Relaxed point defects in Ag4CdGe2S7 (Cc)

Each is one defect in a periodic cell, named by the atoms that it adds and removes. Nearby atoms may have rearranged, and its site needn't be the most stable one. Unless it was free, the lattice is the bulk crystal's, which may come from another functional.

One Ag vacancy (Ag23Cd6Ge12S42), relaxed in r2SCAN:
83
Lattice="-0.6049 0 10.5705 8.7838 -10.2517 -0.0124 16.9627 0 10.5457" pbc="T T T"
Ge 2.321 -1.167 2.121
S 5.462 -4.381 2.567
Ge 5.959 -2.235 2.908
S 9.385 -5.629 3.252
Ag 9.771 -8.23 3.525
S 4.091 -1.193 3.706
S 7.478 -8.818 4.501
S 7.496 -2.039 4.507
Ag 13.412 -8.974 4.557
Ag 8.431 -4.299 5.242
S 11.322 -7.983 5.555
Ag 12.198 -5.648 5.945
Ag 3.491 -2.154 6.014
S 15.235 -8.988 6.344
S 6.428 -5.596 6.364
Cd 7.141 -8.007 6.929
Cd 7.109 -1.158 6.891
S 10.282 -4.296 6.966
S 1.524 -0.862 6.968
Ge 10.825 -9.021 7.416
Ge 10.791 -2.198 7.407
S 13.905 -5.868 7.838
S 5.167 -2.455 7.913
Ge 14.4 -8.021 8.17
Ge 5.688 -4.597 8.207
S 9.14 -7.977 8.458
S 9.096 -1.22 8.488
Ag 18.22 -8.915 8.891
S 12.582 -2.272 8.942
S 12.521 -8.982 8.992
Ag 9.797 -5.384 9.123
S 15.94 -8.227 9.766
S 7.261 -4.882 9.755
S 15.976 -1.311 9.806
Ag 21.879 -8.034 9.937
Ag 12.858 -4.756 9.958
Ag 4.245 -1.053 9.959
Ag 8.379 -9.381 10.499
Ag 16.869 -5.96 10.488
Ag 8.151 -2.615 10.497
S 19.818 -9.145 10.849
S 2.286 -2.319 10.913
S 11.061 -6.025 11.123
Ag 20.721 -4.674 11.241
Ag 11.958 -1.244 11.22
S 23.771 -8.093 11.62
S 14.856 -4.643 11.621
S 6.159 -1.243 11.658
S 10.238 -9.327 12.167
Cd 15.486 -9.02 12.183
S 18.757 -5.962 12.186
Cd 6.846 -5.651 12.175
S 10.035 -2.599 12.188
Cd 15.588 -2.25 12.166
Ge 19.243 -8.056 12.652
Ge 10.496 -4.681 12.732
S 13.503 -7.732 13.025
S 13.62 -0.942 13.134
Ge 22.933 -9.057 13.434
Ge 14.111 -5.675 13.462
S 17.542 -9.035 13.723
S 17.587 -2.182 13.732
Ag 9.155 -1.32 14.128
S 21.029 -8.008 14.197
Ag 17.966 -4.734 14.196
S 12.264 -4.566 14.283
S 15.662 -5.425 15.046
Ag 21.511 -5.643 15.195
Ag 12.794 -2.193 15.256
Ag 16.703 -0.791 15.725
Ag 16.654 -7.663 15.751
S 10.709 -1.125 16.15
S 19.514 -4.493 16.176
Ag 20.43 -9.032 16.479
S 14.688 -2.151 16.938
S 18.503 -7.701 17.482
Cd 15.284 -4.605 17.451
Ge 18.971 -5.613 17.973
S 22.099 -9.301 18.386
Ge 13.86 -1.176 18.754
S 17.272 -4.626 19.044
S 20.756 -5.657 19.521
Ag 17.656 -2.07 19.525
